Relaxed surfaces of BiTe (P-3m1)

Miller indices refer to the conventional cell with roughly a = 4.4 Å, c = 24.1 Å. A slab's termination, or an adsorbate's site, needn't be the most stable one. Unless it was free, the lattice is the bulk crystal's, which may come from another functional.

A (0001) slab with Te2 beyond the crystal's formula (10 Bi and 12 Te atoms), relaxed in r2SCAN+rVV10:
22
Lattice="4.4223 0 0 -2.2112 3.8299 0 0 0 57.0415" pbc="T T F"
Te 0 0 7.215
Bi 2.211 1.277 8.904
Te 0 2.553 10.939
Bi 0 0 12.965
Te 2.211 1.277 14.667
Te 0 2.553 17.606
Bi 0 0 19.298
Te 2.211 1.277 21.335
Bi 0 2.553 23.342
Te 0 0 25.058
Bi 2.211 1.277 27.694
Bi 0 2.553 29.348
Te 0 0 31.983
Bi 2.211 1.277 33.699
Te 0 2.553 35.707
Bi 0 0 37.744
Te 2.211 1.277 39.435
Te 0 2.553 42.374
Bi 0 0 44.076
Te 2.211 1.277 46.102
Bi 0 2.553 48.137
Te 0 0 49.826

A (31-41) slab (60 Bi and 60 Te atoms), relaxed in r2SCAN+rVV10 with the first 50 atoms held:
120
Lattice="15.945 0 0 4.2929 24.7686 0 0 0 26.6131" pbc="T T F"
Bi 8.586 6.892 11.139
Bi 15.332 17.238 11.229
Bi 1.84 2.839 11.32
Bi 8.586 12.885 11.396
Te 15.332 22.969 11.475
Te 1.84 8.591 11.567
Te 8.586 19.232 11.669
Te 11.039 4.853 11.761
Te 17.785 15.495 11.863
Te 4.293 1.116 11.954
Bi 11.039 11.2 12.033
Bi 17.785 21.246 12.11
Bi 4.293 6.847 12.2
Bi 11.039 17.193 12.29
Bi 13.492 2.794 12.381
Bi 4.293 12.84 12.458
Te 11.039 22.924 12.536
Te 13.492 8.545 12.628
Te 4.293 19.187 12.73
Te 6.746 4.808 12.822
Te 13.492 15.449 12.924
Te 15.945 1.07 13.016
Bi 6.746 11.154 13.094
Bi 13.492 21.2 13.171
Bi 15.945 6.801 13.262
Bi 9.199 2.748 13.442
Bi 6.746 17.147 13.351
Bi 15.945 12.794 13.519
Te 6.746 22.878 13.597
Te 9.199 8.5 13.689
Te 15.945 19.141 13.791
Te 2.453 4.762 13.883
Te 9.199 15.403 13.985
Te 11.652 1.025 14.077
Bi 2.453 11.109 14.155
Bi 9.199 21.155 14.232
Bi 11.652 6.756 14.323
Bi 18.398 17.102 14.413
Bi 4.906 2.703 14.503
Bi 11.652 12.749 14.58
Te 18.398 22.833 14.659
Te 4.906 8.454 14.75
Te 14.105 4.716 14.944
Te 11.652 19.095 14.853
Te 4.906 15.358 15.047
Te 7.359 0.979 15.138
Bi 14.105 11.063 15.217
Bi 4.906 21.109 15.293
Bi 7.359 6.71 15.384
Bi 14.105 17.056 15.474
Te 16.408 23.12 7.287
Te 2.966 8.844 7.402
Bi 18.689 21.476 8.055
Bi 5.268 7.181 8.179
Te 12.201 23.11 8.217
Te 14.628 8.868 8.386
Bi 5.565 13.319 8.454
Te 5.527 19.408 8.488
Te 7.952 5.175 8.761
Bi 17.006 7.28 9.012
Bi 7.657 11.267 9.043
Bi 14.573 21.592 8.956
Te 8.006 23.065 9.258
Bi 8.003 17.363 9.374
Te 17.189 19.34 9.399
Bi 10.518 2.988 9.454
Te 10.38 8.728 9.568
Bi 17.153 13.594 9.614
Te 3.742 5.18 9.694
Bi 3.469 11.577 9.814
Te 10.426 15.733 9.8
Te 12.93 1.385 9.902
Bi 10.443 21.575 9.947
Bi 12.87 7.215 10.056
Bi 3.766 17.636 10.077
Bi 6.277 3.109 10.268
Te 19.597 23.052 10.379
Te 6.13 8.823 10.52
Te 6.065 15.442 10.589
Te 8.631 1.213 10.741
Bi 12.861 13.297 10.737
Te 12.909 19.275 10.809
Bi 6.197 21.37 10.813
Te 15.395 5.03 10.918
Bi 15.323 11.493 10.875
Bi 7.368 12.456 15.738
Te 7.296 18.919 15.696
Bi 0.549 2.579 15.8
Te 9.782 4.673 15.804
Bi 9.83 10.652 15.876
Te 14.06 22.735 15.872
Te 16.626 8.506 16.024
Te 16.561 15.126 16.093
Te 3.094 0.896 16.234
Bi 16.414 20.84 16.345
Bi 2.98 6.312 16.536
Bi 9.821 16.733 16.557
Bi 12.248 2.374 16.666
Te 9.761 22.564 16.711
Te 12.265 8.215 16.814
Bi 3.277 12.372 16.799
Te 18.949 18.769 16.919
Bi 5.538 10.355 17
Te 12.311 15.22 17.045
Te 5.502 4.609 17.214
Bi 14.688 6.586 17.239
Bi 12.173 20.961 17.16
Te 14.685 0.884 17.356
Bi 15.034 12.681 17.57
Bi 5.685 16.669 17.601
Bi 8.118 2.356 17.657
Te 14.739 18.774 17.852
Te 1.219 4.54 18.125
Bi 17.126 10.63 18.16
Te 8.063 15.081 18.227
Te 10.489 0.839 18.396
Bi 17.423 16.768 18.434
Bi 4.002 2.472 18.558
Te 3.78 15.104 19.211
Te 6.283 0.828 19.326

A (31-40) slab (60 Bi and 60 Te atoms), relaxed in r2SCAN+rVV10 with the first 56 atoms held:
120
Lattice="15.945 0 0 0 24.7458 0 0 0 27.5606" pbc="T T F"
Te 15.332 5.192 11.479
Bi 15.332 11.545 11.479
Bi 15.332 17.543 11.479
Te 15.332 23.279 11.479
Te 8.586 1.467 11.833
Bi 8.586 7.203 11.833
Bi 8.586 13.201 11.833
Te 8.586 19.554 11.833
Bi 1.84 3.161 12.187
Te 1.84 8.918 12.187
Te 1.84 15.828 12.187
Bi 1.84 21.585 12.187
Te 11.039 5.192 12.541
Bi 11.039 11.545 12.541
Bi 11.039 17.543 12.541
Te 11.039 23.279 12.541
Te 4.293 1.467 12.895
Bi 4.293 7.203 12.895
Bi 4.293 13.201 12.895
Te 4.293 19.554 12.895
Bi 13.492 3.161 13.249
Te 13.492 8.918 13.249
Te 13.492 15.828 13.249
Bi 13.492 21.585 13.249
Te 6.746 5.192 13.603
Bi 6.746 11.545 13.603
Bi 6.746 17.543 13.603
Te 6.746 23.279 13.603
Te 0 1.467 13.957
Bi 0 7.203 13.957
Bi 0 13.201 13.957
Te 0 19.554 13.957
Bi 9.199 3.161 14.311
Te 9.199 8.918 14.311
Te 9.199 15.828 14.311
Bi 9.199 21.585 14.311
Te 2.453 5.192 14.665
Bi 2.453 11.545 14.665
Bi 2.453 17.543 14.665
Te 2.453 23.279 14.665
Te 11.652 1.467 15.02
Bi 11.652 7.203 15.02
Bi 11.652 13.201 15.02
Te 11.652 19.554 15.02
Bi 4.906 3.161 15.374
Te 4.906 8.918 15.374
Te 4.906 15.828 15.374
Bi 4.906 21.585 15.374
Te 14.105 5.192 15.728
Bi 14.105 11.545 15.728
Bi 14.105 17.543 15.728
Te 14.105 23.279 15.728
Te 7.359 1.467 16.082
Bi 7.359 7.203 16.082
Bi 7.359 13.201 16.082
Te 7.359 19.554 16.082
Te 0.496 23.332 7.401
Te 3.002 8.903 8.026
Bi 2.733 21.654 8.15
Te 12.228 23.429 8.323
Te 5.534 19.595 8.671
Bi 5.297 7.239 8.909
Te 14.645 9.061 9.014
Bi 14.559 21.817 9.031
Te 8.014 23.255 9.245
Te 7.977 5.288 9.508
Bi 8.029 17.624 9.635
Te 1.241 19.607 9.618
Bi 1.063 7.45 9.681
Bi 10.475 21.84 10.01
Te 10.375 8.931 10.155
Bi 1.284 13.55 10.154
Te 10.438 15.936 10.181
Bi 10.471 3.128 10.34
Bi 3.816 17.882 10.365
Te 3.658 23.317 10.413
Te 3.706 5.344 10.5
Bi 3.35 11.479 10.587
Bi 12.847 7.465 10.715
Te 12.912 1.607 10.859
Te 12.904 19.539 10.938
Bi 6.218 21.654 10.901
Te 6.148 15.88 11.022
Bi 6.279 3.376 11.145
Te 6.121 8.98 11.148
Bi 12.959 13.509 11.205
Te 0.624 15.759 16.382
Bi 0.486 21.396 16.402
Bi 0.522 3.088 16.641
Te 9.782 5.246 16.638
Te 0.677 8.987 16.581
Bi 9.804 11.485 16.712
Te 9.776 23.163 16.69
Bi 9.711 17.325 16.855
Te 3.011 19.4 17.11
Te 3.076 1.436 17.163
Bi 3.007 6.877 17.214
Bi 12.187 21.594 17.161
Bi 3.196 12.897 17.293
Bi 12.222 2.913 17.549
Bi 5.612 11.078 17.473
Te 12.298 8.947 17.624
Te 12.233 15.741 17.596
Bi 5.6 17.331 17.828
Te 5.49 5.142 17.988
Bi 14.779 7.123 17.983
Te 14.688 19.38 18.002
Te 14.68 1.519 18.334
Bi 14.97 12.965 18.251
Bi 8.133 2.924 18.533
Te 7.958 15.681 18.522
Bi 1.447 17.468 18.673
Bi 1.296 11.043 18.757
Te 1.2 5.205 18.899
Bi 10.861 13.289 18.881
Te 10.47 1.351 19.269
Bi 4.001 3.085 19.435
Te 3.73 15.829 19.539
Bi 12.892 11.201 19.554
Te 6.247 1.431 20.186

A (21-30) slab (48 Bi and 48 Te atoms), relaxed in r2SCAN+rVV10 with the first 36 atoms held:
96
Lattice="11.7004 0 0 0 24.7458 0 0 0 27.0055" pbc="T T F"
Te 0 5.192 11.573
Bi 0 11.545 11.573
Bi 0 17.543 11.573
Te 0 23.279 11.573
Bi 2.507 3.161 12.055
Te 2.507 8.918 12.055
Te 2.507 15.828 12.055
Bi 2.507 21.585 12.055
Te 5.014 1.467 12.538
Bi 5.014 7.203 12.538
Bi 5.014 13.201 12.538
Te 5.014 19.554 12.538
Te 7.522 5.192 13.02
Bi 7.522 11.545 13.02
Bi 7.522 17.543 13.02
Te 7.522 23.279 13.02
Bi 10.029 3.161 13.503
Te 10.029 8.918 13.503
Te 10.029 15.828 13.503
Bi 10.029 21.585 13.503
Te 0.836 1.467 13.985
Bi 0.836 7.203 13.985
Bi 0.836 13.201 13.985
Te 0.836 19.554 13.985
Te 3.343 5.192 14.468
Bi 3.343 11.545 14.468
Bi 3.343 17.543 14.468
Te 3.343 23.279 14.468
Bi 5.85 3.161 14.95
Te 5.85 8.918 14.95
Te 5.85 15.828 14.95
Bi 5.85 21.585 14.95
Te 8.357 1.467 15.433
Bi 8.357 7.203 15.433
Bi 8.357 13.201 15.433
Te 8.357 19.554 15.433
Te 0.734 23.351 7.3
Te 3.305 9 7.766
Bi 3.103 21.725 7.919
Te 5.837 19.632 8.169
Bi 5.688 7.294 8.383
Bi 5.918 13.497 8.461
Te 8.294 23.354 8.606
Te 8.339 5.293 8.674
Bi 8.385 17.409 8.802
Bi 8.093 11.562 8.987
Te 10.844 8.988 9.085
Bi 10.75 21.882 9.122
Te 10.916 15.964 9.187
Bi 10.977 3.123 9.332
Te 1.691 19.658 9.422
Bi 1.616 7.496 9.565
Te 1.765 1.66 9.688
Te 4.258 5.358 10.008
Bi 1.666 13.516 9.976
Bi 4.055 11.687 10.072
Bi 4.261 18.026 10.052
Te 4.172 23.342 10.144
Bi 6.724 21.641 10.39
Te 6.597 15.768 10.498
Bi 6.823 3.508 10.597
Te 6.71 9.029 10.603
Bi 9.279 7.199 10.837
Te 9.09 19.394 10.973
Te 9.227 1.57 11.091
Bi 9.247 13.312 11.138
Bi 10.811 11.434 15.868
Te 10.831 23.175 15.914
Te 10.967 5.351 16.032
Bi 10.779 17.547 16.168
Te 1.648 15.717 16.403
Bi 1.534 21.238 16.409
Te 1.76 8.978 16.508
Bi 1.633 3.105 16.615
Te 4.185 1.404 16.861
Bi 4.302 13.059 16.934
Bi 4.097 6.719 16.953
Bi 6.691 11.23 17.029
Te 4.099 19.388 16.997
Te 6.593 23.086 17.317
Bi 6.741 17.249 17.441
Te 6.666 5.088 17.584
Bi 9.081 21.623 17.673
Te 9.142 8.782 17.818
Bi 9.308 2.864 17.884
Te 9.214 15.757 17.921
Bi 0.265 13.183 18.018
Bi 11.673 7.337 18.203
Te 0.018 19.452 18.332
Te 0.064 1.392 18.4
Bi 2.439 11.249 18.544
Bi 2.669 17.452 18.623
Te 2.52 5.113 18.837
Bi 5.255 3.021 19.087
Te 5.053 15.745 19.24
Te 7.623 1.395 19.706

A (31-43) slab (60 Bi and 60 Te atoms), relaxed in r2SCAN+rVV10 with the first 56 atoms held:
120
Lattice="15.945 0 0 -3.0663 24.9501 0 0 0 27.828" pbc="T T F"
Te -0.613 22.229 11.444
Bi 4.293 12.053 11.562
Bi 9.199 1.914 11.684
Bi 0 5.968 11.849
Bi 11.039 16.404 11.765
Bi 1.84 20.458 11.93
Bi 6.746 10.319 12.052
Te 11.652 0.143 12.17
Te 13.492 14.613 12.248
Te 2.453 3.883 12.294
Te 9.199 7.624 12.419
Te 4.293 18.354 12.373
Te 11.039 22.094 12.498
Bi 0 11.917 12.615
Bi 4.906 1.778 12.737
Bi 6.746 16.269 12.818
Bi 11.652 5.832 12.902
Bi -2.453 20.323 12.984
Bi 2.453 10.184 13.106
Te 7.359 0.007 13.223
Te 14.105 3.748 13.348
Te 9.199 14.477 13.302
Te 0 18.218 13.426
Te 4.906 7.488 13.473
Te 6.746 21.958 13.551
Bi 11.652 11.782 13.669
Bi 0.613 1.643 13.791
Bi 2.453 16.133 13.872
Bi 7.359 5.697 13.956
Bi 9.199 20.187 14.037
Bi 14.105 10.048 14.159
Te 0 24.822 14.277
Te 9.812 3.612 14.402
Te 4.906 14.342 14.355
Te 0.613 7.352 14.526
Te 11.652 18.082 14.48
Te 2.453 21.822 14.605
Bi 7.359 11.646 14.722
Bi 12.265 1.507 14.844
Bi -1.84 15.997 14.925
Bi 3.066 5.561 15.01
Bi 4.906 20.051 15.091
Bi 9.812 9.912 15.213
Te 11.652 24.686 15.33
Te 0.613 14.206 15.409
Te 5.519 3.476 15.455
Te 7.359 17.947 15.533
Te 12.265 7.217 15.58
Te -1.84 21.687 15.658
Bi 3.066 11.51 15.776
Bi 7.972 1.371 15.898
Bi 9.812 15.862 15.979
Bi 14.718 5.425 16.063
Bi 0.613 19.916 16.144
Bi 5.519 9.777 16.266
Te 7.359 24.551 16.384
Te 0.469 22.814 7.399
Bi 2.719 21.06 7.936
Te 5.516 18.932 8.173
Te 12.191 22.771 8.323
Bi 7.925 16.802 8.829
Bi -1.408 21.108 8.827
Te 10.425 15.122 9.216
Te 1.225 18.862 9.161
Te 7.988 22.498 9.214
Te 6.085 8.009 9.351
Bi 3.754 17.015 9.688
Bi 10.438 20.992 9.806
Bi 12.938 12.557 9.921
Bi 8.344 6.216 9.955
Te 6.043 14.933 10.089
Bi -1.031 10.302 10.324
Te 12.846 18.616 10.435
Te 3.66 22.41 10.386
Te 11.046 4.266 10.456
Te 1.759 7.955 10.49
Bi 6.203 20.675 10.633
Bi 4.176 6.325 10.855
Bi 10.89 10.633 10.948
Bi 8.545 12.509 10.875
Bi -0.658 16.597 10.871
Bi 13.531 2.02 10.955
Te 0.021 0.395 11.248
Te 13.496 7.729 11.218
Te 8.532 18.378 11.213
Te 1.847 14.845 11.257
Te 6.795 4.158 11.392
Te 12.225 14.076 16.251
Te 1.29 3.438 16.597
Te 9.79 21.436 16.581
Te 3.094 17.743 16.688
Te 8.048 7.18 16.822
Bi -1.213 11.117 16.905
Bi 12.217 19.82 16.868
Bi 10.497 5.241 17.022
Bi 1.262 9.357 16.984
Bi 5.537 15.493 17.047
Bi 3.612 1.15 17.173
Te 12.887 3.218 17.406
Te -1.193 17.608 17.406
Te 3.098 24.37 17.435
Te 8.008 13.81 17.513
Te 3.751 6.874 17.787
Bi 1.368 15.701 17.827
Bi 10.602 11.056 17.851
Bi 15.317 0.837 18.02
Bi 12.85 8.996 17.978
Bi 6.055 4.81 18.176
Te 3.641 13.689 18.363
Bi 6.526 11.303 18.624
Te -1.237 24.301 18.621
Te 8.611 2.969 18.697
Te -0.608 6.626 18.667
Bi 11.222 0.722 19
Bi 1.882 4.995 19.013
Bi 8.566 9.136 19.051
Te 10.506 24.003 19.503
Te 4.335 2.885 19.656
Bi 7.113 0.766 19.893
Te 6.282 23.945 20.414

A (31-43) slab (60 Bi and 60 Te atoms), relaxed in r2SCAN+rVV10 with the first 44 atoms held:
120
Lattice="15.945 0 0 -3.0663 24.9501 0 0 0 25.0736" pbc="T T F"
Te 12.265 22.636 10.594
Bi 1.227 12.46 10.711
Bi 6.133 2.321 10.833
Bi 7.973 16.811 10.915
Bi 12.879 6.375 10.999
Bi -1.227 20.865 11.08
Bi 3.68 10.726 11.202
Te 8.586 0.55 11.319
Te 15.332 4.29 11.444
Te 10.426 15.02 11.398
Te 1.227 18.761 11.523
Te 6.133 8.031 11.569
Te 7.972 22.501 11.647
Bi 12.879 12.324 11.765
Bi 1.84 2.185 11.887
Bi 3.68 16.676 11.968
Bi 8.586 6.239 12.052
Bi 10.426 20.73 12.133
Bi -0.613 10.591 12.255
Te 4.293 0.414 12.373
Te 11.039 4.155 12.498
Te 6.133 14.884 12.451
Te 1.84 7.895 12.622
Te 12.879 18.625 12.576
Te 3.68 22.365 12.701
Bi 8.586 12.189 12.818
Bi 13.492 2.05 12.941
Bi -0.613 16.54 13.022
Bi 4.293 6.104 13.106
Bi 6.133 20.594 13.187
Bi 11.039 10.455 13.309
Te 0 0.279 13.426
Te 1.84 14.749 13.505
Te 6.746 4.019 13.551
Te 8.586 18.489 13.63
Te 13.492 7.759 13.676
Te -0.613 22.229 13.754
Bi 4.293 12.053 13.872
Bi 9.199 1.914 13.994
Bi 11.039 16.404 14.075
Bi 0 5.968 14.159
Bi 1.84 20.458 14.24
Bi 6.746 10.319 14.362
Te 11.652 0.143 14.48
Te 0.57 4.953 7.198
Te 7.285 8.603 7.419
Te 9.055 23.079 7.512
Bi 3.094 2.744 7.815
Bi 14.18 13.047 7.854
Bi 4.901 17.152 7.893
Bi 9.562 6.896 8.069
Bi 11.309 21.346 8.112
Te 5.568 1.181 8.236
Te 7.327 15.696 8.206
Te 3.067 8.526 8.252
Bi 0.235 10.855 8.346
Te -1.894 19.138 8.335
Te 12.291 4.85 8.475
Te 4.841 23.062 8.476
Bi 14.836 3.02 8.764
Bi 5.416 6.899 8.895
Bi 9.849 13.282 8.982
Bi 0.398 17.316 8.975
Bi 7.189 21.413 8.999
Bi 12.101 11.24 9.067
Te 9.798 19.05 9.082
Te 1.245 0.961 9.166
Te 14.646 8.4 9.169
Te 3.055 15.386 9.241
Te 8.079 4.777 9.44
Bi 1.18 6.625 9.492
Te 0.543 22.702 9.494
Bi 10.601 2.561 9.809
Bi 12.233 17.246 9.762
Bi 3.032 21.309 9.981
Bi 7.963 11.134 10.051
Bi 5.529 12.988 10.084
Te -1.259 15.147 10.112
Te 3.596 4.422 10.306
Te 12.946 0.782 10.364
Te 5.486 18.781 10.48
Te 10.421 8.241 10.58
Te 13.497 14.539 14.493
Te 2.486 3.998 14.594
Te 10.971 21.998 14.71
Te 4.376 18.357 14.768
Te 9.231 7.632 14.962
Bi 2.443 9.791 14.989
Bi 0.01 11.646 15.023
Bi 4.94 1.47 15.093
Bi 11.685 5.533 15.312
Bi 13.316 20.218 15.265
Te 7.429 0.077 15.58
Bi 6.792 16.154 15.582
Te -0.107 18.002 15.634
Te 4.918 7.393 15.832
Te 9.271 14.379 15.904
Te 6.727 21.819 15.908
Te 14.119 3.729 15.992
Bi 11.816 11.539 16.007
Bi 0.784 1.367 16.075
Bi 7.574 5.464 16.099
Bi 14.068 9.497 16.091
Bi 2.557 15.881 16.179
Bi 9.081 19.76 16.31
Te 11.626 17.93 16.599
Te 0.065 24.668 16.597
Te 9.867 3.642 16.739
Bi 7.737 11.924 16.727
Te 4.905 14.254 16.822
Te 2.405 21.599 16.837
Te 0.646 7.083 16.868
Bi 12.609 1.434 16.962
Bi -1.59 15.884 17.004
Bi 3.072 5.627 17.181
Bi 9.738 9.733 17.22
Bi 4.879 20.035 17.259
Te 11.796 24.651 17.561
Te 0.687 14.177 17.654
Te 7.403 17.827 17.876

A (10-11) slab (18 Bi and 18 Te atoms), relaxed in r2SCAN+rVV10 with the first 18 atoms held:
36
Lattice="4.4223 0 0 2.2112 25.0404 0 0 0 26.8713" pbc="T T F"
Te 2.211 8.227 11.015
Te 4.422 0.668 11.137
Bi 4.422 16.946 11.072
Te 4.422 22.615 11.95
Bi 4.422 6.337 12.014
Te 2.211 15.056 12.072
Bi 4.422 12.265 12.932
Te 2.211 4.155 12.968
Bi 2.211 20.745 12.952
Bi 4.422 1.952 13.919
Bi 2.211 10.432 13.94
Te 4.422 18.543 13.903
Te 4.422 7.641 14.8
Te 2.211 0.083 14.922
Bi 2.211 16.36 14.857
Te 2.211 22.029 15.735
Bi 2.211 5.751 15.799
Te 4.422 14.47 15.856
Te 4.422 8.907 7.295
Bi 2.211 7.192 8.243
Te 2.211 23.123 8.185
Bi 4.422 21.474 9.209
Te 4.423 4.832 9.407
Bi 2.211 13.486 9.512
Bi 4.422 11.436 10.021
Bi 2.211 2.63 10.296
Te 2.211 19 10.264
Te 4.422 3.698 16.607
Bi 4.423 20.068 16.575
Bi 2.211 11.261 16.85
Bi 4.422 9.212 17.359
Te 2.211 17.866 17.465
Bi 2.211 1.223 17.663
Bi 4.423 15.506 18.628
Te 2.211 24.614 18.687
Te 2.212 13.79 19.576

A (21-31) slab (48 Bi and 48 Te atoms), relaxed in r2SCAN+rVV10 with the first 36 atoms held:
96
Lattice="11.7004 0 0 4.1787 24.7881 0 0 0 26.4242" pbc="T T F"
Bi 10.865 2.902 11.229
Bi 8.357 11.299 11.237
Te 5.85 19.323 11.223
Te 1.671 1.182 11.612
Te 10.865 8.649 11.565
Bi 8.357 17.288 11.587
Bi 1.671 6.909 11.947
Te 8.357 23.014 11.922
Te 10.865 15.547 11.969
Te 4.179 4.873 12.311
Bi 13.372 12.897 12.297
Bi 10.865 21.294 12.305
Bi 6.686 2.817 12.674
Bi 4.179 11.215 12.682
Te 13.372 19.239 12.668
Te 6.686 8.564 13.01
Bi 4.179 17.203 13.032
Te 9.193 1.098 13.057
Bi 9.193 6.824 13.392
Te 6.686 15.463 13.414
Te 4.179 22.929 13.367
Bi 9.193 12.812 13.742
Te 11.7 4.789 13.756
Bi 6.686 21.21 13.75
Bi 2.507 2.733 14.119
Bi 11.7 11.13 14.127
Te 9.193 19.154 14.113
Te 5.014 1.013 14.502
Te 2.507 8.48 14.455
Bi 11.7 17.119 14.477
Bi 5.014 6.74 14.837
Te 11.7 22.845 14.812
Te 14.208 15.378 14.859
Te 7.522 4.704 15.201
Bi 5.014 12.728 15.187
Bi 14.208 21.125 15.195
Te 11.63 9.017 7.294
Te 9.101 23.281 7.584
Bi 2.31 7.268 7.807
Te 4.969 5.254 7.97
Bi 11.475 21.65 8.18
Bi 2.54 13.429 8.278
Te 14.219 19.58 8.329
Bi 7.599 3.08 8.512
Te 7.479 8.919 8.623
Te 10.1 1.6 8.747
Bi 4.721 11.49 8.68
Bi 5.058 17.368 8.865
Bi 9.953 7.391 8.993
Te 4.975 23.281 8.961
Te 7.552 15.873 9.112
Te 12.582 5.248 9.317
Bi 7.421 21.76 9.376
Te 10.052 19.498 9.554
Bi 3.478 3.324 9.774
Bi 12.389 11.517 9.753
Bi 10.016 13.369 9.769
Te 5.832 1.38 10.102
Te 3.335 8.867 10.127
Bi 12.625 17.868 10.095
Bi 5.898 7.02 10.249
Te 3.288 15.604 10.426
Te 12.507 23.158 10.498
Bi 15.099 21.47 10.646
Te 8.302 4.973 10.83
Bi 5.91 13.104 10.919
Bi 7.462 10.923 15.505
Te 5.07 19.054 15.595
Bi 9.974 2.558 15.779
Te 0.865 0.869 15.926
Te 10.084 8.424 15.998
Bi 7.474 17.007 16.175
Bi 12.447 6.159 16.33
Te 10.037 15.16 16.298
Te 7.54 22.647 16.322
Bi 3.356 10.659 16.655
Bi 12.684 12.511 16.672
Bi 9.894 20.703 16.65
Te 3.32 4.529 16.87
Bi 5.951 2.267 17.048
Te 12.49 18.78 17.107
Te 5.82 8.155 17.312
Bi 3.419 16.636 17.431
Te 8.397 0.747 17.463
Bi 8.314 6.659 17.56
Bi 8.651 12.537 17.744
Te 14.972 22.428 17.678
Te 5.893 15.109 17.801
Bi 5.773 20.947 17.912
Te 10.853 4.447 18.095
Bi 10.832 10.599 18.147
Bi 1.897 2.377 18.244
Te 8.403 18.773 18.454
Bi 11.062 16.759 18.617
Te 4.271 0.747 18.841
Te 13.443 15.01 19.13

A (13-41) slab (60 Bi and 60 Te atoms), relaxed in r2SCAN+rVV10 with the first 62 atoms held:
120
Lattice="15.945 0 0 -4.2929 24.7686 0 0 0 28.484" pbc="T T F"
Te -0.613 23.546 11.475
Te 12.879 1.723 11.703
Te 6.133 9.183 11.737
Bi -0.613 17.815 11.721
Bi 6.133 3.431 11.984
Bi -0.613 11.822 11.978
Te 8.586 19.84 11.988
Te -0.613 5.476 12.251
Bi 8.586 13.493 12.261
Bi 1.84 21.884 12.255
Bi 8.586 7.5 12.518
Te 1.84 16.132 12.502
Te 11.039 23.592 12.536
Te 8.586 1.769 12.764
Te 1.84 9.229 12.798
Bi 11.039 17.861 12.782
Bi 1.84 3.477 13.045
Bi 11.039 11.868 13.039
Te 4.293 19.885 13.05
Te 11.039 5.521 13.312
Bi 4.293 13.538 13.322
Bi -2.453 21.929 13.316
Bi 4.293 7.545 13.579
Te -2.453 16.178 13.563
Te 6.746 23.637 13.597
Te 4.293 1.815 13.825
Bi 6.746 17.906 13.843
Te 13.492 9.274 13.86
Bi 13.492 3.523 14.106
Bi 6.746 11.914 14.101
Te 0 19.931 14.111
Te 6.746 5.567 14.373
Bi 0 13.584 14.383
Bi 9.199 21.975 14.378
Bi 0 7.591 14.641
Te 9.199 16.223 14.624
Te 2.453 23.683 14.659
Te 0 1.86 14.887
Te 9.199 9.32 14.921
Bi 2.453 17.952 14.905
Bi 9.199 3.568 15.168
Bi 2.453 11.959 15.162
Te 11.652 19.976 15.172
Te 2.453 5.612 15.434
Bi 11.652 13.629 15.445
Bi 4.906 22.02 15.439
Bi 11.652 7.637 15.702
Te 4.906 16.269 15.686
Te -1.84 23.728 15.72
Te 11.652 1.906 15.948
Te 4.906 9.365 15.982
Bi -1.84 17.998 15.966
Bi 4.906 3.614 16.229
Bi -1.84 12.005 16.223
Te 7.359 20.022 16.233
Te 14.105 5.658 16.496
Bi 7.359 13.675 16.506
Bi 0.613 22.066 16.5
Te 0.613 16.314 16.747
Bi 7.359 7.682 16.763
Te 9.812 23.774 16.781
Te 7.359 1.951 17.009
Te 0.498 23.412 7.387
Bi 2.737 21.771 8.207
Te -3.683 23.647 8.409
Te 3.037 9.038 8.658
Te 5.547 19.744 8.83
Bi -1.396 21.992 9.09
Te 8.014 23.494 9.298
Bi 5.357 7.3 9.613
Te -1.298 9.252 9.619
Te 1.25 19.809 9.784
Bi 8.028 17.81 9.864
Bi 10.477 22.07 10.067
Te 7.92 5.441 10.334
Bi 1.089 7.675 10.325
Te 3.661 23.528 10.392
Te 10.443 16.156 10.488
Bi 1.299 13.752 10.568
Bi 3.825 18.11 10.591
Te 10.377 9.158 10.766
Bi 6.23 21.908 10.98
Bi 3.346 11.685 11.103
Te -3.043 19.795 11.099
Bi 10.49 3.333 11.196
Te 3.681 5.566 11.285
Te 6.152 16.136 11.331
Bi 12.852 7.725 11.381
Bi 12.958 13.775 11.618
Bi 9.705 17.813 17.111
Te 0.68 9.488 17.187
Bi 9.805 11.986 17.206
Te 3.036 19.935 17.248
Bi -3.768 22.126 17.233
Te 9.788 5.731 17.396
Bi 0.509 3.582 17.484
Bi 3.198 13.431 17.73
Bi 3.002 7.4 17.912
Te 12.229 16.276 17.919
Bi 5.61 11.618 17.992
Te 3.072 1.972 18.104
Bi 5.574 17.863 18.094
Te -1.225 19.963 18.121
Te 12.299 9.491 18.227
Bi 12.217 3.432 18.414
Te 5.484 5.691 18.738
Bi -1.158 7.706 18.679
Bi -0.972 13.535 18.68
Te 7.948 16.237 18.834
Bi 1.417 18.154 18.918
Te 14.678 2.033 19.207
Bi 1.301 11.638 19.269
Bi 10.859 13.885 19.299
Bi 8.144 3.495 19.399
Te 1.19 5.809 19.66
Te 3.701 16.462 19.845
Te 10.434 1.86 20.09
Bi 12.896 11.83 20.055
Bi 3.994 3.717 20.295
Te 6.242 2.097 21.118
